Relaxed structures: In0.25Al0.3125Ga0.4375N/Al0.125Ga0.875N on Cd0.0625Zn0.9375O(0001)

Each layer is strained to the substrate's lattice, and an alloy is one quasirandom cell.

Bulk In0.25Al0.3125Ga0.4375N, strained in its (0001) plane (5 Al, 7 Ga, 4 In and 16 N atoms), relaxed in r2SCAN+rVV10:
32
Lattice="6.502 0 0 -3.251 5.6309 0 0 0 10.5104" pbc="T T T"
N 1.611 1.054 0.612
N 0.136 3.715 0.559
N 4.88 0.888 0.717
N 3.115 3.729 0.669
Ga -0.005 1.903 1.268
Ga 3.247 1.887 1.28
In -1.606 4.68 1.259
Al 1.609 4.671 1.299
N -0.116 1.929 3.208
N 3.362 1.907 3.251
N 1.609 4.723 3.252
N -1.609 4.597 3.355
Al 4.896 0.959 3.841
Ga 3.261 3.756 3.897
In 1.6 0.96 3.978
Ga -0.015 3.73 3.952
N 5.039 1.023 5.728
N 3.39 3.832 5.838
N -0.119 3.672 5.937
N 1.502 0.863 6.119
In 1.632 4.715 6.546
Al -0.024 1.875 6.583
In 3.306 1.878 6.587
Al -1.626 4.668 6.6
N -0.037 1.913 8.517
N -1.598 4.649 8.554
N 3.266 1.871 8.711
N 1.587 4.683 8.68
Ga 1.597 0.946 9.164
Al 0.006 3.733 9.182
Ga 3.232 3.754 9.241
Ga 4.888 0.932 9.273

Bulk Al0.125Ga0.875N, strained in its (0001) plane (Al0.125Ga0.875N), relaxed in r2SCAN+rVV10:
{"group": "Cm", "cell": {"a": 11.262, "b": 6.502, "c": 10.19, "beta": 90.0}, "sites": [["Al", "2a", 0.1669, 0, 0.1241], ["Al", "2a", 0.3328, 0, 0.3718], ["Ga", "2a", 0.1665, 0.5, 0.623], ["Ga", "2a", 0.1666, 0.5, 0.1229], ["Ga", "2a", 0.1672, 0, 0.6221], ["Ga", "2a", 0.3331, 0, 0.8741], ["Ga", "2a", 0.3335, 0.5, 0.3729], ["Ga", "2a", 0.3335, 0.5, 0.873], ["Ga", "4b", 0.0834, 0.2493, 0.874], ["Ga", "4b", 0.0836, 0.2492, 0.3719], ["Ga", "4b", 0.4164, 0.2488, 0.622], ["Ga", "4b", 0.4166, 0.2495, 0.1239], ["N", "2a", 0.1664, 0.5, 0.8154], ["N", "2a", 0.1667, 0.5, 0.3144], ["N", "2a", 0.1669, 0, 0.8139], ["N", "2a", 0.1705, 0, 0.311], ["N", "2a", 0.3295, 0, 0.0663], ["N", "2a", 0.3331, 0, 0.5585], ["N", "2a", 0.3333, 0.5, 0.5648], ["N", "2a", 0.3336, 0.5, 0.0649], ["N", "4b", 0.0834, 0.2497, 0.5639], ["N", "4b", 0.0851, 0.244, 0.0669], ["N", "4b", 0.4149, 0.2445, 0.3162], ["N", "4b", 0.4167, 0.2492, 0.8145]]}

A superlattice of the two layers (11 Al, 31 Ga, 6 In and 48 N atoms), relaxed in r2SCAN:
96
Lattice="6.502 0 0 -3.251 5.6309 0 0 0 31.0513" pbc="T T T"
N 1.634 1.071 0.644
N 0.159 3.73 0.575
N 4.885 0.897 0.693
N 3.118 3.731 0.658
In -1.599 4.684 1.242
Ga 0.003 1.913 1.263
Ga 3.267 1.899 1.292
Al 1.624 4.685 1.301
N -0.113 1.936 3.208
N 3.376 1.918 3.262
N -1.602 4.605 3.346
N 1.622 4.736 3.255
Al 4.905 0.968 3.848
Ga -0.008 3.74 3.943
Ga 3.273 3.767 3.899
In 1.607 0.968 3.968
N 5.042 1.026 5.736
N 3.394 3.837 5.842
N -0.117 3.675 5.934
N 1.504 0.866 6.115
In 1.633 4.716 6.546
Al -0.02 1.878 6.582
In 3.305 1.881 6.584
Al -1.622 4.672 6.596
N -0.036 1.913 8.519
N -1.598 4.648 8.555
N 3.263 1.869 8.712
N 1.584 4.679 8.683
Ga 1.594 0.942 9.169
Al 0.003 3.731 9.187
Ga 3.232 3.753 9.236
Ga 4.887 0.931 9.266
N 1.603 1.044 11.136
N 0.126 3.708 11.081
N 4.876 0.882 11.219
N 3.11 3.724 11.176
Ga -0.019 1.892 11.789
Ga 3.249 1.882 11.779
In -1.617 4.669 11.79
Al 1.606 4.67 11.799
N -0.141 1.915 13.742
N 3.371 1.905 13.746
N 1.607 4.725 13.747
N -1.629 4.579 13.902
Al 4.87 0.94 14.383
In 1.612 0.968 14.449
Ga 0.003 3.733 14.446
Ga 3.229 3.737 14.42
N 4.912 0.95 16.327
N 0.006 3.693 16.412
N 3.232 3.739 16.389
N 1.579 0.952 16.578
Al -0.025 1.871 17.036
Ga 3.267 1.869 17.021
Ga -1.63 4.662 17.023
Ga 1.617 4.692 16.997
N -0.025 1.918 18.935
N 3.26 1.875 18.968
N -1.597 4.655 18.982
N 1.583 4.672 18.965
Ga 1.613 0.936 19.527
Ga 4.876 0.934 19.569
Al -0.006 3.745 19.551
Ga 3.244 3.752 19.565
N 1.621 0.938 21.493
N 4.876 0.935 21.519
N 0 3.751 21.453
N 3.246 3.753 21.519
Ga 0.002 1.882 22.103
Ga 3.245 1.872 22.111
Ga -1.62 4.691 22.099
Ga 1.615 4.686 22.11
N 0.003 1.881 24.059
N 3.248 1.874 24.073
N -1.62 4.695 24.062
N 1.62 4.691 24.07
Ga 1.621 0.938 24.681
Ga 4.881 0.942 24.669
Ga -0.003 3.752 24.68
Ga 3.254 3.757 24.664
N 1.589 0.959 26.648
N 4.918 0.964 26.63
N -0.002 3.715 26.64
N 3.258 3.761 26.621
Al -0.002 1.882 27.225
Ga 3.259 1.878 27.212
Ga -1.621 4.694 27.246
Ga 1.626 4.7 27.211
N -0.005 1.922 29.125
N 3.265 1.881 29.16
N -1.586 4.677 29.222
N 1.595 4.687 29.156
Al 0.034 3.747 29.744
Ga 4.886 0.939 29.772
Ga 1.625 0.975 29.751
Ga 3.225 3.753 29.763

A superlattice of the two layers (11 Al, 30 Ga, 7 In and 48 N atoms), relaxed in r2SCAN:
96
Lattice="6.502 0 0 -3.251 5.6309 0 0 0 31.0513" pbc="T T T"
N -0.108 1.927 0.621
N -1.598 4.59 0.598
N 3.379 1.907 0.674
N 1.624 4.733 0.723
In 1.611 0.93 1.325
Al 4.91 0.971 1.261
Ga -0.024 3.738 1.313
Ga 3.295 3.765 1.266
N 5.047 1.034 3.131
N 3.418 3.851 3.203
N -0.121 3.686 3.3
N 1.51 0.868 3.474
Al -0.011 1.888 3.947
In 3.306 1.894 3.942
In 1.643 4.715 3.896
Al -1.613 4.683 3.977
N -0.023 1.924 5.877
N -1.588 4.659 5.923
N 1.597 4.689 6.033
N 3.274 1.881 6.066
Ga 1.607 0.956 6.521
Al 0.018 3.742 6.538
Ga 4.897 0.939 6.618
Ga 3.239 3.761 6.594
N 0.143 3.72 8.422
N 1.615 1.059 8.478
N 3.119 3.734 8.531
N 4.884 0.891 8.573
Ga -0.003 1.907 9.123
Ga 3.253 1.891 9.135
In -1.6 4.683 9.112
Al 1.614 4.676 9.154
N -0.12 1.93 11.062
N 3.365 1.909 11.105
N 1.608 4.727 11.104
N -1.61 4.597 11.208
Al 4.895 0.959 11.696
Ga 3.258 3.758 11.744
In 1.6 0.962 11.815
Ga -0.013 3.732 11.797
N 5.031 1.017 13.585
N 3.378 3.83 13.682
N -0.121 3.669 13.778
N 1.494 0.862 13.953
Al -0.026 1.874 14.422
In 3.292 1.876 14.424
Al -1.631 4.665 14.417
In 1.624 4.709 14.404
N -0.036 1.911 16.355
N -1.604 4.643 16.354
N 1.578 4.667 16.548
N 3.247 1.868 16.55
Ga 1.588 0.913 16.994
Al -0.031 3.734 17.019
Ga 4.88 0.936 17.081
Ga 3.254 3.755 17.068
N -0.024 3.738 18.924
N 1.601 0.923 18.963
N 4.875 0.932 19.019
N 3.246 3.753 19.012
Ga -0.006 1.876 19.589
Ga 3.232 1.864 19.579
Ga -1.628 4.686 19.59
Ga 1.601 4.677 19.578
N -0.003 1.876 21.537
N 3.24 1.867 21.541
N -1.625 4.69 21.544
N 1.611 4.686 21.538
Ga 4.873 0.935 22.142
Ga 3.244 3.75 22.13
Ga 1.616 0.936 22.152
Ga -0.006 3.747 22.153
N 1.584 0.956 24.111
N 4.913 0.958 24.104
N -0.003 3.709 24.106
N 3.25 3.754 24.083
Al -0.002 1.877 24.692
Ga 3.249 1.875 24.681
Ga -1.626 4.69 24.691
Ga 1.622 4.691 24.684
N 0.001 1.918 26.593
N 3.253 1.878 26.628
N -1.59 4.673 26.649
N 1.593 4.673 26.633
Ga 1.623 0.945 27.22
Ga 4.883 0.936 27.211
Al 0.009 3.75 27.2
Ga 3.245 3.756 27.222
N 0.021 3.759 29.091
N 1.632 0.946 29.182
N 4.884 0.933 29.159
N 3.246 3.759 29.171
Ga -0.006 1.901 29.741
Ga -1.604 4.675 29.722
Ga 3.273 1.885 29.771
Ga 1.62 4.692 29.79
